Relaxed point defects in SrAu2O4 (I41/a)

Each is one defect in a periodic cell, named by the atoms that it adds and removes. Nearby atoms may have rearranged, and its site needn't be the most stable one. Unless it was free, the lattice is the bulk crystal's, which may come from another functional.

One Au vacancy (Au19O40Sr10, charge -3), loosely relaxed in r2SCAN:
69
Lattice="0 0 -10.1894 9.3184 3.1061 -5.0947 3.1061 -9.3184 -5.0947" pbc="T T T"
O 11.358 -6.467 -18.444
Au 10.885 -4.69 -17.784
O 10.266 -2.845 -17.059
O 8.348 -6.385 -17.023
Sr 6.129 -7.804 -16.539
O 7.572 -3.685 -16.06
O 11.073 -5.533 -15.983
Au 9.319 -6.191 -15.267
Au 9.339 -3.084 -15.292
Au 9.297 0.045 -15.299
O 5.115 -8.518 -14.478
O 7.582 -6.811 -14.498
O 11.089 -2.492 -14.503
O 7.575 -0.66 -14.503
Sr 6.231 -4.686 -14.01
O 4.068 -5.988 -13.517
O 10.255 -6.023 -13.505
O 8.417 -3.351 -13.518
O 10.253 0.198 -13.531
Au 4.665 -1.567 -12.757
Au 4.709 -7.731 -12.745
Au 7.786 -1.608 -12.739
O 5.282 -3.32 -11.966
O 7.167 0.141 -11.974
O 7.152 -6.009 -11.945
Sr 3.085 -4.649 -11.466
Sr 9.277 1.609 -11.526
Sr 9.45 -4.804 -11.394
O 7.987 -2.556 -10.976
O 1.716 -2.436 -10.996
O 4.479 -0.626 -10.995
O 4.425 -6.807 -10.93
Au 6.19 -6.196 -10.179
Au 6.214 -3.106 -10.194
Au 6.238 -0.017 -10.209
O 8.003 0.596 -9.459
O 7.948 -5.586 -9.392
O 10.712 -3.775 -9.391
O 4.442 -3.655 -9.411
Sr 2.978 -1.407 -8.994
Sr 3.15 -7.82 -8.863
Sr 9.343 -1.56 -8.923
O 5.26 -6.352 -8.414
O 7.147 -2.891 -8.423
O 5.276 -0.203 -8.443
Au 1.554 -4.659 -7.646
Au 4.639 -4.603 -7.648
Au 7.762 -4.644 -7.63
Au 7.719 1.52 -7.644
Au 4.66 1.553 -7.646
O 2.174 -6.409 -6.857
O 4.011 -2.859 -6.87
O 2.173 -0.188 -6.883
O 8.36 -0.223 -6.871
Sr 6.197 -1.524 -6.378
O 4.854 -5.551 -5.884
O 1.339 -3.718 -5.885
O 4.846 0.599 -5.888
O 7.313 2.306 -5.91
Au 3.13 -6.255 -5.09
Au 3.09 -3.127 -5.096
Au 3.108 -0.019 -5.121
O 1.354 -0.678 -4.405
O 4.857 -2.526 -4.328
Sr 6.296 1.593 -3.849
O 4.078 0.173 -3.364
O 2.163 -3.364 -3.33
Au 1.541 -1.521 -2.604
O 1.067 0.257 -1.945

One Au vacancy (Au19O40Sr10, charge -2, atomic moments summing to 0.9 μB), loosely relaxed in r2SCAN:
69
Lattice="0 0 -10.1894 9.3184 3.1061 -5.0947 3.1061 -9.3184 -5.0947" pbc="T T T"
O 11.371 -6.467 -18.487
Au 10.885 -4.697 -17.815
O 10.278 -2.879 -17.063
O 8.362 -6.389 -17.031
Sr 6.161 -7.786 -16.55
O 7.577 -3.695 -16.064
O 11.072 -5.553 -16.011
Au 9.322 -6.198 -15.27
Au 9.34 -3.092 -15.296
Au 9.304 0.043 -15.29
O 5.109 -8.533 -14.484
O 7.581 -6.812 -14.499
O 11.087 -2.492 -14.505
O 7.577 -0.649 -14.502
Sr 6.226 -4.675 -14.014
O 4.061 -5.995 -13.525
O 10.26 -6.024 -13.506
O 8.413 -3.338 -13.524
O 10.259 0.2 -13.526
Au 4.697 -7.737 -12.753
Au 4.665 -1.563 -12.752
Au 7.787 -1.595 -12.739
O 7.145 -6.013 -11.951
O 5.283 -3.313 -11.965
O 7.171 0.154 -11.964
Sr 3.089 -4.646 -11.467
Sr 9.293 1.59 -11.511
Sr 9.41 -4.759 -11.417
O 4.427 -6.818 -10.951
O 7.982 -2.545 -10.976
O 1.723 -2.436 -10.982
O 4.487 -0.619 -10.989
Au 6.188 -6.202 -10.188
Au 6.214 -3.106 -10.193
Au 6.239 -0.01 -10.2
O 7.941 -5.593 -9.399
O 10.702 -3.775 -9.407
O 4.445 -3.666 -9.412
O 8 0.608 -9.435
Sr 3.016 -1.449 -8.972
Sr 3.135 -7.802 -8.878
Sr 9.339 -1.564 -8.92
O 5.257 -6.365 -8.423
O 7.146 -2.898 -8.423
O 5.283 -0.199 -8.436
Au 1.555 -4.659 -7.647
Au 4.642 -4.615 -7.649
Au 7.763 -4.649 -7.635
Au 7.733 1.528 -7.633
Au 4.662 1.554 -7.647
O 2.17 -6.411 -6.861
O 4.015 -2.873 -6.865
O 2.168 -0.186 -6.881
O 8.366 -0.215 -6.862
Sr 6.201 -1.536 -6.374
O 4.849 -5.561 -5.886
O 1.34 -3.72 -5.883
O 4.846 0.601 -5.888
O 7.319 2.323 -5.902
Au 3.124 -6.255 -5.097
Au 3.087 -3.119 -5.092
Au 3.105 -0.014 -5.117
O 1.354 -0.659 -4.379
O 4.85 -2.516 -4.324
Sr 6.262 1.573 -3.836
O 4.065 0.178 -3.356
O 2.15 -3.334 -3.325
Au 1.545 -1.515 -2.576
O 1.057 0.255 -1.906

One interstitial Sr atom (Au20O40Sr11, charge +2), loosely relaxed in r2SCAN:
71
Lattice="0 0 -10.1894 9.3184 3.1061 -5.0947 3.1061 -9.3184 -5.0947" pbc="T T T"
O 11.426 -6.428 -18.681
Au 10.837 -4.665 -17.928
O 10.234 -2.933 -17.106
O 8.167 -6.483 -16.954
O 11.069 -5.675 -16.224
O 7.546 -3.755 -16.045
Sr 6.362 -7.715 -15.28
Au 9.37 -6.163 -15.317
Au 9.304 -3.102 -15.33
Au 9.31 -0.011 -15.327
O 11.038 -2.428 -14.578
O 7.577 -0.647 -14.551
O 7.782 -6.361 -14.191
Sr 6.225 -4.495 -13.902
O 4.185 -6.129 -13.67
O 10.36 -6.006 -13.593
O 8.427 -3.277 -13.533
O 10.211 0.18 -13.539
Au 4.704 -1.59 -12.785
Au 7.776 -1.544 -12.767
Au 4.593 -7.857 -12.734
Au 7.882 -7.648 -12.677
O 7.151 0.212 -12.028
O 7.261 -5.94 -11.864
O 5.216 -3.289 -11.889
Sr 3.062 -4.642 -11.518
Sr 9.364 -4.598 -11.487
Sr 9.304 1.493 -11.496
O 4.418 -6.76 -11.115
O 10.652 -6.8 -11.087
O 4.417 -0.438 -11.135
O 1.744 -2.511 -10.995
O 7.95 -2.473 -10.99
Au 6.125 -6.125 -10.289
Au 6.184 0.073 -10.288
Au 6.214 -3.063 -10.17
O 10.704 -3.679 -9.478
O 7.953 0.582 -9.474
O 4.447 -3.627 -9.405
O 7.844 -5.701 -9.341
O 1.609 0.303 -9.256
Sr 2.918 -7.716 -9.132
Sr 9.321 -1.565 -8.956
Sr 3.071 -1.681 -8.862
O 4.872 -6.224 -8.754
O 5.121 -0.042 -8.588
O 7.193 -2.935 -8.424
Sr 5.998 -7.914 -7.762
Au 1.553 -4.66 -7.681
Au 4.615 -4.608 -7.684
Au 7.8 1.546 -7.723
Au 7.686 -4.712 -7.609
O 2.192 -6.42 -6.954
O 8.391 -0.193 -6.918
O 4.102 -2.897 -6.807
O 2.092 -0.269 -6.846
Sr 6.279 -1.595 -6.411
O 4.923 -5.797 -6.051
O 4.942 0.5 -6.027
O 1.383 -3.744 -5.9
Au 3.158 -6.281 -5.202
Au 3.22 -0.107 -5.244
Au 3.118 -3.148 -5.091
Au 9.259 3.047 -5.134
O 4.875 -2.562 -4.322
O 1.499 -0.442 -4.241
Sr 6.324 1.554 -3.932
O 4.416 0.036 -3.654
O 2.152 -3.31 -3.348
Au 1.595 -1.551 -2.549
O 1.012 0.194 -1.723

One interstitial Au atom (Au21O40Sr10, charge +3), loosely relaxed in r2SCAN:
71
Lattice="0 0 -10.1894 9.3184 3.1061 -5.0947 3.1061 -9.3184 -5.0947" pbc="T T T"
O 11.473 -6.412 -18.62
Au 10.824 -4.676 -17.861
O 8.349 -6.391 -17.052
O 10.286 -2.905 -17.088
Sr 6.154 -7.794 -16.621
O 11.042 -5.556 -16.079
O 7.663 -3.772 -16.006
Au 9.327 -6.234 -15.308
Au 9.432 -3.052 -15.321
Au 9.394 0.058 -15.284
O 7.655 -7.048 -14.551
O 11.154 -2.422 -14.559
O 4.813 -8.727 -14.493
O 7.694 -0.45 -14.399
Au 6.557 -2.872 -14.182
Sr 5.987 -5.499 -13.99
O 3.777 -6.163 -13.482
O 10.24 -6.047 -13.542
O 8.484 -3.149 -13.527
Au 4.574 -7.858 -12.706
Au 4.578 -1.4 -12.694
Au 7.971 -1.331 -12.594
O 11.44 -3.314 -12.024
O 5.314 -3.181 -12.015
O 7.183 -6.104 -11.933
O 7.182 0.33 -11.895
Sr 9.295 -4.683 -11.468
Sr 3.13 -4.634 -11.484
Sr 9.361 1.612 -11.448
O 4.447 -6.845 -10.98
O 1.793 -2.478 -11.02
O 8.048 -2.421 -10.926
O 4.472 -0.551 -10.927
Au 6.193 -6.243 -10.187
Au 12.398 -6.22 -10.201
Au 6.266 -3.063 -10.23
Au 6.242 0.026 -10.17
O 7.912 -5.578 -9.411
O 10.574 -3.783 -9.449
O 4.53 -3.708 -9.45
O 7.989 0.611 -9.391
Sr 3.09 -7.768 -8.931
Sr 3.118 -1.552 -8.94
Sr 9.374 -1.535 -8.911
O 7.166 -2.919 -8.457
O 5.247 -6.404 -8.448
O 1.008 -2.873 -8.428
O 5.288 -0.245 -8.445
Au 4.651 -4.663 -7.679
Au 1.609 -4.64 -7.684
Au 7.741 -4.655 -7.646
Au 4.701 1.471 -7.62
Au 7.78 1.56 -7.642
O 4.081 -2.913 -6.883
O 2.232 -0.222 -6.864
O 8.431 -0.159 -6.839
Sr 6.238 -1.449 -6.595
O 4.743 -5.651 -5.92
O 1.39 -3.758 -5.902
O 7.553 2.499 -5.892
O 4.874 0.591 -5.844
Au 2.984 -6.278 -5.14
Au 3.096 -3.101 -5.148
Au 3.101 0.032 -5.086
O 4.717 -2.181 -4.38
O 1.351 -0.585 -4.327
Sr 6.197 1.614 -3.831
O 2.196 -3.268 -3.37
O 3.984 0.314 -3.303
Au 1.552 -1.535 -2.577
O 0.905 0.185 -1.776

One interstitial Au atom (Au21O40Sr10, charge +2, atomic moments summing to 0.9 μB), loosely relaxed in r2SCAN:
71
Lattice="0 0 -10.1894 9.3184 3.1061 -5.0947 3.1061 -9.3184 -5.0947" pbc="T T T"
O 11.475 -6.42 -18.618
Au 10.83 -4.681 -17.859
O 8.349 -6.407 -17.059
O 10.298 -2.904 -17.091
Sr 6.157 -7.789 -16.633
O 11.052 -5.559 -16.074
O 7.678 -3.749 -16.035
Au 9.33 -6.235 -15.311
Au 9.439 -3.052 -15.324
Au 9.396 0.06 -15.279
O 7.656 -7.056 -14.557
O 4.822 -8.718 -14.497
O 7.687 -0.451 -14.4
Au 6.544 -2.889 -14.192
Sr 5.995 -5.502 -13.998
O 3.782 -6.155 -13.48
O 10.242 -6.034 -13.538
O 8.485 -3.152 -13.533
Au 4.574 -7.853 -12.706
Au 4.57 -1.404 -12.687
Au 7.969 -1.334 -12.599
O 11.437 -3.311 -12.022
O 5.29 -3.182 -11.997
O 7.185 -6.104 -11.942
O 7.177 0.329 -11.897
Sr 9.294 -4.683 -11.474
Sr 3.128 -4.631 -11.48
Sr 9.354 1.606 -11.446
O 4.436 -6.849 -10.974
O 1.803 -2.477 -11.016
O 8.044 -2.426 -10.928
O 4.466 -0.54 -10.925
Au 6.191 -6.239 -10.197
Au 6.263 -3.06 -10.221
Au 6.244 0.024 -10.169
O 1.845 -5.522 -9.462
O 7.919 -5.585 -9.424
O 10.575 -3.784 -9.45
O 4.525 -3.701 -9.443
O 7.993 0.603 -9.389
Sr 3.086 -7.769 -8.924
Sr 3.117 -1.547 -8.94
Sr 9.367 -1.54 -8.905
O 5.246 -6.403 -8.451
O 7.173 -2.914 -8.45
O 1.016 -2.862 -8.422
O 5.291 -0.253 -8.441
Au 4.659 -4.655 -7.675
Au 7.756 -4.663 -7.656
Au 1.61 -4.633 -7.682
Au 4.706 1.468 -7.623
Au 7.782 1.563 -7.641
O 4.075 -2.905 -6.878
O 2.226 -0.221 -6.866
O 8.432 -0.164 -6.839
Sr 6.25 -1.452 -6.588
O 4.745 -5.649 -5.919
O 1.377 -3.76 -5.898
O 7.551 2.505 -5.889
O 4.874 0.586 -5.845
Au 2.985 -6.277 -5.139
Au 3.083 -3.099 -5.144
Au 3.096 0.032 -5.087
Au 9.296 3.095 -5.105
O 4.702 -2.188 -4.371
O 1.343 -0.582 -4.329
Sr 6.203 1.61 -3.831
O 2.187 -3.277 -3.364
O 3.983 0.313 -3.305
Au 1.549 -1.537 -2.577
O 0.908 0.191 -1.777

O in place of one Sr atom (Au20O41Sr9, charge +2), loosely relaxed in r2SCAN:
70
Lattice="0 0 -10.1894 9.3184 3.1061 -5.0947 3.1061 -9.3184 -5.0947" pbc="T T T"
O 11.472 -6.364 -18.643
Au 10.849 -4.635 -17.84
O 8.293 -6.427 -17.076
O 10.232 -2.907 -17.033
Sr 6.119 -7.788 -16.624
O 10.938 -5.681 -16.175
O 7.582 -3.759 -16.053
Au 9.233 -6.229 -15.359
Au 9.302 -3.096 -15.264
Au 9.29 0.002 -15.271
O 4.829 -8.728 -14.496
O 7.535 -6.847 -14.513
O 10.973 -2.379 -14.487
O 7.546 -0.618 -14.501
Sr 6.199 -4.657 -14.008
O 11.347 -5.147 -13.748
O 10.302 -6.016 -13.606
O 4.069 -6.051 -13.545
O 8.371 -3.301 -13.506
O 10.227 0.216 -13.51
Au 4.684 -7.78 -12.74
Au 4.674 -1.559 -12.733
Au 7.754 -1.547 -12.731
Au 10.845 -1.516 -12.73
O 7.192 -6.019 -11.971
O 5.281 -3.299 -11.948
O 11.366 -3.192 -11.862
O 7.16 0.203 -11.944
Sr 3.121 -4.737 -11.405
Sr 9.339 -4.619 -11.441
Sr 9.333 1.614 -11.425
O 4.559 -6.804 -11.024
O 1.727 -2.537 -10.968
O 7.964 -2.474 -10.966
O 4.471 -0.608 -10.977
Au 6.249 -6.188 -10.217
Au 6.217 -3.092 -10.188
Au 6.214 -0.001 -10.189
O 7.981 -5.561 -9.424
O 4.47 -3.713 -9.417
O 10.703 -3.689 -9.389
O 7.967 0.619 -9.413
Sr 3.108 -1.559 -8.934
Sr 9.318 -1.546 -8.926
O 5.404 -6.326 -8.445
O 7.157 -2.899 -8.415
O 5.27 -0.199 -8.426
Au 4.658 -4.667 -7.672
Au 7.758 -4.646 -7.654
Au 4.669 1.548 -7.653
Au 7.785 1.521 -7.64
O 4.003 -2.95 -6.873
O 2.203 -0.192 -6.857
O 8.365 -0.199 -6.862
Sr 6.19 -1.565 -6.366
O 4.852 -5.592 -5.902
O 1.367 -3.687 -5.876
O 4.841 0.653 -5.872
O 7.573 2.485 -5.895
Au 3.119 -6.195 -5.105
Au 3.123 -3.122 -5.092
Au 3.115 -0.003 -5.08
Au 9.312 3.082 -5.102
O 4.864 -2.502 -4.315
O 1.447 -0.744 -4.307
Sr 6.214 1.543 -3.819
O 2.211 -3.328 -3.324
O 4.049 0.179 -3.324
Au 1.576 -1.61 -2.539
O 0.99 0.067 -1.71

O in place of one Sr atom (Au20O41Sr9, charge -2), loosely relaxed in r2SCAN:
70
Lattice="0 0 -10.1894 9.3184 3.1061 -5.0947 3.1061 -9.3184 -5.0947" pbc="T T T"
O 11.436 -6.398 -18.641
Au 10.837 -4.657 -17.854
O 8.249 -6.449 -17.162
O 10.268 -2.906 -17.031
Sr 6.059 -7.794 -16.677
O 10.903 -5.675 -16.16
O 7.594 -3.772 -16.057
Au 9.181 -6.312 -15.401
Au 9.336 -3.085 -15.256
Au 9.304 0.012 -15.26
O 7.45 -6.945 -14.564
O 4.829 -8.74 -14.518
O 10.993 -2.264 -14.496
O 7.528 -0.577 -14.505
Sr 6.247 -4.699 -14.016
O 10.019 -6.15 -13.54
O 4.11 -6.028 -13.5
O 10.899 -5.039 -13.484
O 8.348 -3.262 -13.519
O 10.167 0.31 -13.473
Au 4.702 -7.783 -12.742
Au 4.685 -1.583 -12.738
Au 7.753 -1.513 -12.74
O 7.241 -6.026 -12.013
O 7.128 0.234 -11.958
O 5.305 -3.323 -11.943
Sr 9.459 -4.564 -11.515
Sr 3.147 -4.787 -11.36
Sr 9.303 1.67 -11.382
O 4.588 -6.83 -11.003
O 7.998 -2.451 -10.979
O 4.434 -0.622 -10.99
O 1.769 -2.574 -10.929
Au 6.301 -6.175 -10.24
Au 6.257 -3.08 -10.19
Au 6.186 -0.028 -10.204
O 8.039 -5.499 -9.476
O 4.504 -3.68 -9.413
O 10.717 -3.653 -9.408
O 7.946 0.549 -9.428
Sr 3.07 -1.566 -8.92
Sr 9.384 -1.538 -8.906
O 5.433 -6.319 -8.453
O 7.212 -2.854 -8.425
O 5.249 -0.264 -8.434
Au 4.698 -4.639 -7.667
Au 7.781 -4.635 -7.681
Au 4.636 1.503 -7.678
Au 7.76 1.478 -7.658
Au 1.523 -4.53 -7.601
O 4.037 -2.893 -6.867
O 8.427 -0.256 -6.861
O 2.183 -0.225 -6.862
O 2.181 -6.219 -6.805
Sr 6.227 -1.578 -6.364
O 4.899 -5.564 -5.891
O 4.865 0.617 -5.888
O 7.549 2.454 -5.903
O 1.359 -3.616 -5.822
Au 3.146 -6.137 -5.081
Au 3.149 -3.114 -5.073
Au 3.115 -0.037 -5.085
Au 9.3 3.062 -5.113
O 4.922 -2.534 -4.309
O 1.44 -0.787 -4.305
Sr 6.192 1.582 -3.861
O 2.275 -3.39 -3.283
O 4.075 0.159 -3.339
Au 1.606 -1.65 -2.516
O 0.968 0.059 -1.738

O in place of one Sr atom (Au20O41Sr9, charge +1, atomic moments summing to 2.7 μB), loosely relaxed in r2SCAN:
70
Lattice="0 0 -10.1894 9.3184 3.1061 -5.0947 3.1061 -9.3184 -5.0947" pbc="T T T"
O 11.456 -6.377 -18.643
Au 10.843 -4.642 -17.846
O 8.286 -6.426 -17.085
O 10.233 -2.901 -17.037
Sr 6.11 -7.786 -16.619
O 10.942 -5.684 -16.165
O 7.585 -3.743 -16.044
Au 9.222 -6.232 -15.367
Au 9.309 -3.095 -15.262
Au 9.298 0 -15.269
O 4.831 -8.733 -14.506
O 7.513 -6.857 -14.522
O 10.977 -2.359 -14.493
O 7.546 -0.612 -14.497
Sr 6.202 -4.665 -13.996
O 11.372 -5.164 -13.78
O 10.32 -6.035 -13.604
O 4.071 -6.041 -13.532
O 8.376 -3.304 -13.499
O 10.225 0.23 -13.51
Au 4.689 -7.777 -12.747
Au 4.67 -1.56 -12.734
Au 7.755 -1.544 -12.727
Au 10.84 -1.513 -12.721
O 7.205 -6.016 -11.964
O 5.281 -3.304 -11.947
O 11.413 -3.208 -11.894
O 7.153 0.21 -11.949
Sr 3.133 -4.746 -11.414
Sr 9.336 -4.6 -11.411
Sr 9.322 1.621 -11.441
O 4.559 -6.797 -11.028
O 1.739 -2.541 -10.968
O 7.967 -2.468 -10.959
O 4.466 -0.605 -10.979
Au 6.251 -6.19 -10.21
Au 6.217 -3.09 -10.184
Au 6.21 -0.002 -10.191
O 7.986 -5.549 -9.416
O 4.469 -3.711 -9.415
O 10.689 -3.677 -9.396
O 7.968 0.608 -9.414
Sr 3.104 -1.552 -8.938
Sr 9.327 -1.549 -8.916
O 5.388 -6.332 -8.44
O 7.16 -2.885 -8.41
O 5.271 -0.209 -8.423
Au 4.664 -4.66 -7.664
Au 4.668 1.547 -7.656
Au 7.757 -4.635 -7.647
Au 7.794 1.502 -7.631
O 4.005 -2.936 -6.874
O 2.197 -0.201 -6.868
O 8.364 -0.218 -6.852
Sr 6.18 -1.568 -6.36
O 4.861 -5.586 -5.893
O 1.361 -3.686 -5.874
O 4.845 0.642 -5.877
O 7.558 2.48 -5.897
Au 3.114 -6.184 -5.096
Au 3.118 -3.119 -5.093
Au 3.112 -0.01 -5.088
Au 9.308 3.076 -5.102
O 4.862 -2.51 -4.313
O 1.437 -0.754 -4.319
Sr 6.202 1.549 -3.821
O 2.213 -3.336 -3.318
O 4.049 0.183 -3.327
Au 1.576 -1.608 -2.54
O 0.984 0.075 -1.716

O in place of one Sr atom (Au20O41Sr9, charge -1, atomic moments summing to 0.9 μB), loosely relaxed in r2SCAN:
70
Lattice="0 0 -10.1894 9.3184 3.1061 -5.0947 3.1061 -9.3184 -5.0947" pbc="T T T"
O 11.446 -6.387 -18.635
Au 10.833 -4.645 -17.854
O 8.264 -6.441 -17.123
O 10.243 -2.895 -17.039
Sr 6.053 -7.804 -16.677
O 10.931 -5.655 -16.161
O 7.567 -3.766 -16.044
Au 9.206 -6.258 -15.409
Au 9.319 -3.086 -15.263
Au 9.305 0.013 -15.255
O 7.491 -6.9 -14.565
O 4.833 -8.733 -14.53
O 10.989 -2.304 -14.505
O 7.539 -0.602 -14.494
Sr 6.211 -4.688 -14.013
O 10.261 -6.116 -13.639
O 4.077 -6.032 -13.524
O 11.118 -5.082 -13.544
O 8.376 -3.295 -13.499
O 10.188 0.283 -13.483
Au 4.701 -7.774 -12.755
Au 4.681 -1.573 -12.735
Au 7.764 -1.534 -12.726
Au 10.834 -1.461 -12.709
O 7.253 -6.01 -12.01
O 5.302 -3.316 -11.945
O 7.148 0.22 -11.948
Sr 3.134 -4.771 -11.375
Sr 9.365 -4.566 -11.41
Sr 9.332 1.651 -11.404
O 4.576 -6.826 -11.014
O 7.987 -2.457 -10.956
O 4.457 -0.612 -10.982
O 1.758 -2.553 -10.934
Au 6.289 -6.183 -10.239
Au 6.236 -3.084 -10.183
Au 6.202 -0.02 -10.192
O 8.023 -5.519 -9.443
O 4.485 -3.69 -9.418
O 10.689 -3.668 -9.409
O 7.959 0.572 -9.402
Sr 3.085 -1.564 -8.922
Sr 9.377 -1.537 -8.909
O 5.41 -6.338 -8.462
O 7.186 -2.871 -8.412
O 5.268 -0.243 -8.427
Au 4.672 -4.657 -7.674
Au 7.764 -4.634 -7.656
Au 4.662 1.528 -7.679
Au 7.79 1.469 -7.62
O 4.014 -2.907 -6.873
O 2.195 -0.207 -6.872
O 2.113 -6.281 -6.821
O 8.385 -0.245 -6.847
Sr 6.182 -1.594 -6.352
O 4.867 -5.588 -5.902
O 4.872 0.636 -5.892
O 7.548 2.472 -5.904
O 1.348 -3.648 -5.831
Au 3.115 -6.166 -5.103
Au 3.128 -3.117 -5.077
Au 3.113 -0.017 -5.091
Au 9.305 3.074 -5.112
O 4.895 -2.524 -4.308
O 1.427 -0.748 -4.308
Sr 6.199 1.557 -3.841
O 2.257 -3.375 -3.286
O 4.069 0.169 -3.336
Au 1.596 -1.628 -2.525
O 0.929 0.081 -1.762

O in place of one Au atom (Au19O41Sr10, charge +1, atomic moments summing to 1.7 μB), loosely relaxed in r2SCAN:
70
Lattice="0 0 -10.1894 9.3184 3.1061 -5.0947 3.1061 -9.3184 -5.0947" pbc="T T T"
O 11.383 -6.454 -18.848
Au 10.835 -4.68 -17.932
O 10.301 -2.957 -17.055
O 8.405 -6.402 -17.048
Sr 6.272 -7.687 -16.551
O 11.08 -5.672 -16.184
O 7.581 -3.722 -16.056
Au 9.353 -6.209 -15.288
Au 9.333 -3.111 -15.289
Au 9.323 0.022 -15.255
O 7.612 -6.784 -14.466
O 11.073 -2.476 -14.512
O 7.572 -0.585 -14.479
O 5.1 -8.537 -14.448
Sr 6.212 -4.638 -14.004
O 4.028 -5.995 -13.519
O 10.286 -6.007 -13.502
O 8.382 -3.269 -13.527
O 10.267 0.204 -13.497
Au 4.668 -7.723 -12.736
Au 7.776 -7.746 -12.71
Au 4.651 -1.552 -12.712
Au 7.766 -1.53 -12.721
O 7.138 -6.003 -11.943
O 5.288 -3.287 -11.942
O 7.158 0.213 -11.915
Sr 9.296 -4.597 -11.47
Sr 9.342 1.502 -11.454
Sr 3.109 -4.636 -11.447
O 4.43 -6.826 -10.977
O 1.741 -2.458 -10.952
O 7.958 -2.466 -10.953
O 4.488 -0.595 -10.947
O 10.531 -6.802 -10.849
Au 6.191 -6.207 -10.187
Au 6.212 -3.093 -10.171
Au 6.223 0.019 -10.143
O 11.751 -6.374 -10.04
O 10.654 -3.686 -9.457
O 7.933 -5.606 -9.398
O 4.464 -3.715 -9.392
O 7.967 0.662 -9.339
Sr 3.079 -7.748 -8.97
Sr 3.113 -1.568 -8.908
Sr 9.306 -1.559 -8.895
O 5.253 -6.41 -8.424
O 7.143 -2.909 -8.401
O 5.284 -0.18 -8.388
Au 1.557 -4.667 -7.638
Au 4.654 -4.66 -7.628
Au 7.761 -4.656 -7.632
Au 7.784 1.579 -7.572
O 2.189 -6.424 -6.881
O 2.145 -0.175 -6.873
O 4.036 -2.917 -6.83
O 8.383 -0.177 -6.822
Sr 6.211 -1.558 -6.345
O 4.86 -5.6 -5.867
O 1.356 -3.748 -5.858
O 4.823 0.608 -5.857
Au 3.111 -6.23 -5.11
Au 3.091 -3.11 -5.072
Au 3.067 -0.012 -5.095
O 4.833 -2.484 -4.291
O 1.322 -0.649 -4.331
Sr 6.072 1.464 -3.761
O 2.147 -3.286 -3.298
O 3.956 0.17 -3.302
Au 1.554 -1.547 -2.536
O 1.109 0.22 -1.862

O in place of one Au atom (Au19O41Sr10, charge -1), loosely relaxed in r2SCAN:
70
Lattice="0 0 -10.1894 9.3184 3.1061 -5.0947 3.1061 -9.3184 -5.0947" pbc="T T T"
O 11.377 -6.452 -18.447
Au 10.865 -4.68 -17.79
O 10.248 -2.847 -17.06
O 8.362 -6.391 -17.02
Sr 6.246 -7.732 -16.544
O 7.564 -3.702 -16.066
O 11.054 -5.525 -15.986
Au 9.315 -6.196 -15.256
Au 9.317 -3.078 -15.296
Au 9.304 0.022 -15.274
O 4.985 -8.641 -14.549
O 7.566 -6.829 -14.495
O 11.066 -2.47 -14.507
O 7.562 -0.627 -14.497
Sr 6.217 -4.662 -14.008
O 4.057 -6.032 -13.539
O 10.259 -6.015 -13.494
O 8.397 -3.325 -13.517
O 10.236 0.197 -13.504
Au 4.664 -7.791 -12.786
Au 7.76 -1.582 -12.734
Au 4.655 -1.548 -12.746
Au 10.861 -1.548 -12.731
O 5.266 -3.306 -11.97
O 7.138 0.165 -11.958
O 7.153 -6.018 -11.95
Sr 3.1 -4.682 -11.478
Sr 9.271 1.612 -11.496
Sr 9.39 -4.714 -11.413
O 4.444 -6.859 -10.99
O 1.748 -2.53 -10.959
O 7.966 -2.531 -10.974
O 4.45 -0.622 -10.975
Au 6.195 -6.236 -10.199
Au 6.203 -3.117 -10.2
Au 6.207 -0.02 -10.195
O 7.935 -5.608 -9.4
O 10.687 -3.764 -9.394
O 4.448 -3.716 -9.415
O 7.954 0.592 -9.423
Sr 3.066 -7.716 -8.94
Sr 9.325 -1.574 -8.924
Sr 3.037 -1.519 -8.934
O 5.246 -6.412 -8.431
O 7.138 -2.912 -8.431
O 5.268 -0.204 -8.425
Au 4.641 -4.657 -7.646
Au 7.759 -4.653 -7.637
Au 4.653 1.544 -7.636
Au 7.773 1.544 -7.644
O 2.16 -6.413 -6.865
O 4.039 -2.901 -6.869
O 2.166 -0.208 -6.858
O 8.389 -0.201 -6.867
Sr 6.212 -1.539 -6.373
O 4.849 -5.597 -5.883
O 1.353 -3.711 -5.873
O 4.85 0.603 -5.875
O 7.672 2.456 -5.909
Au 3.105 -6.251 -5.097
Au 3.104 -3.096 -5.104
Au 3.099 0.008 -5.081
O 4.857 -2.487 -4.326
O 1.349 -0.55 -4.246
Sr 6.323 1.612 -3.831
O 2.174 -3.293 -3.333
O 4.042 0.209 -3.317
Au 1.553 -1.565 -2.51
O 0.848 0.171 -1.682
O 0.254 0.04 -0.43
